Relaxed surfaces of PrH3 (Imm2)

Miller indices refer to the conventional cell with roughly a = 12.0 Å, b = 5.1 Å, c = 4.1 Å. A slab's termination, or an adsorbate's site, needn't be the most stable one. Unless it was free, the lattice is the bulk crystal's, which may come from another functional.

A (011) slab (36 H and 12 Pr atoms), relaxed in r2SCAN with the first 18 atoms held:
48
Lattice="6.5781 0 0 -3.289 5.9671 0 0 0 28.4301" pbc="T T F"
H 0.514 1.973 11.957
H 3.803 3.994 11.957
H 3.515 0 12.369
Pr 4.743 1.984 12.862
Pr 1.454 3.984 12.862
Pr 1.28 0 13.076
H 2.534 1.973 13.594
H -0.755 3.994 13.594
H 5.48 0 13.961
H 0.358 1.962 14.215
H 3.647 4.005 14.215
H 3.027 0 14.98
H 4.485 1.973 15.175
H 1.196 3.994 15.175
H 0.908 0 15.586
Pr 2.136 1.984 16.08
Pr -1.153 3.984 16.08
Pr 5.252 0 16.294
H 5.076 2.033 8.598
H 1.731 0.045 8.692
H 2.726 2.279 8.827
H -0.129 4.055 8.808
H 2.733 5.863 9.176
Pr 0.59 1.946 9.642
Pr 4.076 3.966 9.661
Pr 3.806 0.091 9.838
H 1.765 4.033 10.448
H 5.051 1.957 10.681
H 1.428 0.006 10.833
H -0.366 4.057 11.16
H 2.894 1.968 11.259
H 2.408 5.957 11.909
H -0.096 2.055 17.018
H 3.206 3.912 17.014
H -0.574 5.958 17.206
H 4.333 1.457 17.906
H 1.042 4.479 17.879
H 0.037 0.017 18.19
H -1.367 3.941 18.353
H 1.913 2.011 18.587
Pr -0.441 1.978 19.415
Pr 3.032 4.06 19.412
Pr -0.316 5.837 19.428
H 1.867 5.939 20.079
H 3.841 1.935 20.244
H 0.887 3.783 20.224
H 0.861 0.291 20.357
H -1.453 4.007 20.501

A (310) slab (72 H and 24 Pr atoms), relaxed in r2SCAN with the first 30 atoms held:
96
Lattice="4.141 0 0 0 19.4302 0 0 0 28.1592" pbc="T T F"
Pr 3.999 2.447 12.506
Pr 2.204 5.682 12.51
Pr 3.999 8.917 12.514
Pr 1.928 12.162 12.506
Pr 0.133 15.397 12.51
Pr 1.928 18.632 12.514
H 3.887 0.186 13.294
H 1.817 3.444 13.269
H 0.248 6.7 13.303
H 1.817 9.901 13.294
H 3.887 13.159 13.269
H 2.318 16.415 13.303
H 1.599 1.205 14.101
H 3.669 4.476 14.059
H 2.583 7.698 14.08
H 3.669 10.92 14.101
H 1.599 14.192 14.059
H 0.513 17.414 14.08
H 3.887 2.238 14.89
H 1.817 5.495 14.866
H 0.248 8.697 14.856
H 1.817 11.953 14.89
H 3.887 15.211 14.866
H 2.318 18.412 14.856
Pr 0.133 0 15.649
Pr 3.999 6.48 15.645
Pr 2.204 9.715 15.649
Pr 1.928 16.195 15.645
Pr 1.928 3.235 15.654
Pr 3.999 12.95 15.654
H 1.608 3.39 8.212
H 2.673 9.83 8.153
H 1.528 16.38 8.238
H 0.024 0.628 8.546
H 2.259 5.766 8.52
H 1.876 12.256 8.495
H 2.088 18.716 8.507
H 0.113 7.103 8.591
H 3.961 13.602 8.581
Pr 0.225 4.833 9.347
Pr 3.911 11.326 9.341
Pr 0.067 17.798 9.323
Pr 2.086 1.44 9.396
Pr 2.179 7.933 9.405
Pr 1.907 14.409 9.415
H 0.038 2.565 10.107
H 0.019 9.067 10.111
H 3.957 15.545 10.083
H 1.392 6.159 10.53
H 2.709 12.636 10.521
H 1.283 19.127 10.472
H 1.992 10.42 10.616
H 2.27 3.919 10.692
H 1.745 16.797 10.788
H 3.361 0.375 10.978
H 3.469 6.898 10.961
H 0.637 13.363 10.971
H 1.781 1.527 11.704
H 0.164 4.655 11.691
H 1.846 8.022 11.717
H 3.997 11.151 11.691
H 2.28 14.476 11.719
H 3.949 17.628 11.689
H 0.21 10.636 16.44
H 3.916 17.089 16.442
H 2.234 1.026 16.469
H 3.851 4.155 16.455
H 1.879 7.484 16.47
H 1.926 13.961 16.468
H 1.29 5.306 17.182
H 2.707 11.749 17.189
H 1.399 18.214 17.198
H 3.815 8.315 17.371
H 0.2 1.763 17.467
H 4.063 14.692 17.544
H 0.639 12.476 17.638
H 3.462 18.953 17.629
H 3.354 5.985 17.687
H 2.089 16.045 18.048
H 2.109 3.117 18.052
H 1.887 9.567 18.076
Pr 3.978 10.703 18.744
Pr 2.296 0.849 18.812
Pr 0.016 4.241 18.763
Pr 2.137 7.314 18.836
Pr 1.841 13.786 18.818
Pr 0.108 17.179 18.754
H 2.094 5.053 19.613
H 1.891 11.51 19.578
H 2.184 18.009 19.569
H 0.189 19.346 19.639
H 0.018 6.396 19.652
H 3.947 12.856 19.664
H 3.679 2.292 19.947
H 3.599 8.732 19.921
H 0.602 15.282 20.006

A (011) slab (36 H and 12 Pr atoms), relaxed in r2SCAN with the first 18 atoms held:
48
Lattice="6.5781 0 0 -3.289 5.9671 0 0 0 27.665" pbc="T T F"
H 3.515 0 11.604
Pr 4.743 1.984 12.097
Pr 1.454 3.984 12.097
Pr 1.28 0 12.311
H 2.534 1.973 12.829
H -0.755 3.994 12.829
H 5.48 0 13.196
H 0.358 1.962 13.45
H 3.647 4.005 13.45
H 3.027 0 14.215
H 4.485 1.973 14.41
H 1.196 3.994 14.41
H 0.908 0 14.821
Pr 2.136 1.984 15.315
Pr -1.153 3.984 15.315
Pr 5.252 0 15.529
H -0.073 1.973 16.046
H 3.216 3.994 16.046
H 1.791 0 7.919
H 3.009 2.155 7.894
H -0.28 3.813 7.894
H 5.995 0 8.207
Pr 0.798 1.928 8.919
Pr 4.087 4.039 8.919
Pr 3.827 0 9.091
H 5.078 1.976 9.468
H 1.789 3.991 9.468
H 1.47 0 10.04
H 2.883 1.968 10.203
H -0.406 4 10.203
H 5.613 0 10.886
H 0.515 1.973 11.156
H 3.804 3.994 11.156
H 2.852 0 16.419
H 4.251 1.952 16.489
H 0.962 4.015 16.489
H 1.988 2.018 17.613
H -1.301 3.95 17.613
H 5.152 0 17.747
H 0.77 0 18.1
Pr -0.275 1.969 18.654
Pr 3.015 3.998 18.654
Pr 2.974 0 18.752
H 4.079 2.009 19.189
H 0.79 3.958 19.189
H 5.539 0 19.807
H 1.693 1.652 19.832
H -1.596 4.315 19.832

A (100) slab (18 H and 6 Pr atoms), relaxed in r2SCAN with the first 8 atoms held:
24
Lattice="4.141 0 0 0 5.1111 0 0 0 25.5318" pbc="T T F"
Pr 3.999 0 11.764
H 1.817 1.256 11.774
H 3.669 2.556 11.785
H 1.817 3.855 11.774
H 2.583 0 13.747
H 0.248 1.265 13.747
Pr 2.204 2.556 13.747
H 0.248 3.846 13.747
H 2.032 1.161 7.726
H 2.032 3.95 7.726
Pr 4.087 0 7.98
H 4.056 2.556 8.089
H 2.646 0 9.728
Pr 2.169 2.556 9.674
H 0.321 1.185 9.82
H 0.321 3.926 9.82
H 1.743 1.371 15.691
H 1.743 3.74 15.691
Pr 4.035 0 15.841
H 3.559 2.556 15.777
H 2.144 0 17.426
Pr 2.12 2.556 17.532
H 0.03 1.396 17.789
H 0.03 3.715 17.789

A (321) slab (54 H and 18 Pr atoms), relaxed in r2SCAN with the first 24 atoms held:
72
Lattice="6.8135 0 0 -0.5998 9.7137 0 0 0 25.5676" pbc="T T F"
H 4.609 1.227 11.622
H 1.891 7.7 11.596
H 2.293 0.609 11.686
H 4.392 3.849 11.701
H 1.976 5.442 11.719
H 4.075 8.681 11.734
Pr 2.11 3.119 11.758
Pr 4.19 6.358 11.764
Pr 6.773 0.111 11.888
H 6.593 2.642 11.931
H 6.284 7.485 11.95
H 6.358 5.285 12.063
H 1.233 1.439 13.505
H 3.351 4.68 13.53
H 3.417 2.421 13.642
H 1.034 4.062 13.594
H 3.133 7.302 13.609
H 0.718 8.895 13.627
Pr 3.532 0.097 13.672
Pr 0.851 6.572 13.667
Pr 5.515 3.564 13.796
H 5.335 6.095 13.839
H 5.625 1.224 13.858
H 5.099 8.738 13.971
H 5.674 7.694 6.611
H -0.096 2.256 7.698
H 4.136 3.831 7.721
H 2.144 0.894 7.937
H 2.111 5.538 7.879
Pr 4.406 6.266 7.903
H 4.073 8.557 8.024
Pr 6.204 9.492 8.087
Pr 1.937 3.203 8.184
H 6.435 4.894 8.174
H 1.481 8.096 8.312
H 4.834 1.196 8.518
H 5.94 7.425 8.916
Pr 5.435 3.101 9.682
H 3.242 7.061 9.725
Pr 2.842 9.529 9.74
H 3.167 2.201 9.813
H 3.06 4.432 9.829
Pr 0.865 6.416 9.818
H 0.644 1.69 9.933
H 5.308 5.557 9.902
H 0.791 4.01 9.988
H 0.469 8.912 10.027
H 5.105 9.471 9.952
H -0.09 5.084 15.417
H 2.408 0.892 15.542
H 2.136 5.841 15.521
H 4.594 0.334 15.627
H -0.143 7.507 15.623
H 6.562 2.685 15.735
Pr 2.068 3.447 15.719
H 4.412 4.276 15.688
Pr 4.352 6.723 15.738
Pr 0.049 0.271 15.755
H 2.443 8.093 15.937
H 3.767 2.429 16.674
H 4.893 8.555 17.009
H 1.434 1.767 17.228
H 3.245 5.09 17.369
Pr 1.099 6.665 17.379
Pr 3.491 0.327 17.506
H 5.681 1.241 17.463
H 0.733 8.952 17.457
Pr 5.382 3.54 17.618
H 0.85 4.3 17.611
H 5.69 5.969 17.652
H 2.628 7.869 18.522
H 4.141 2.179 18.952
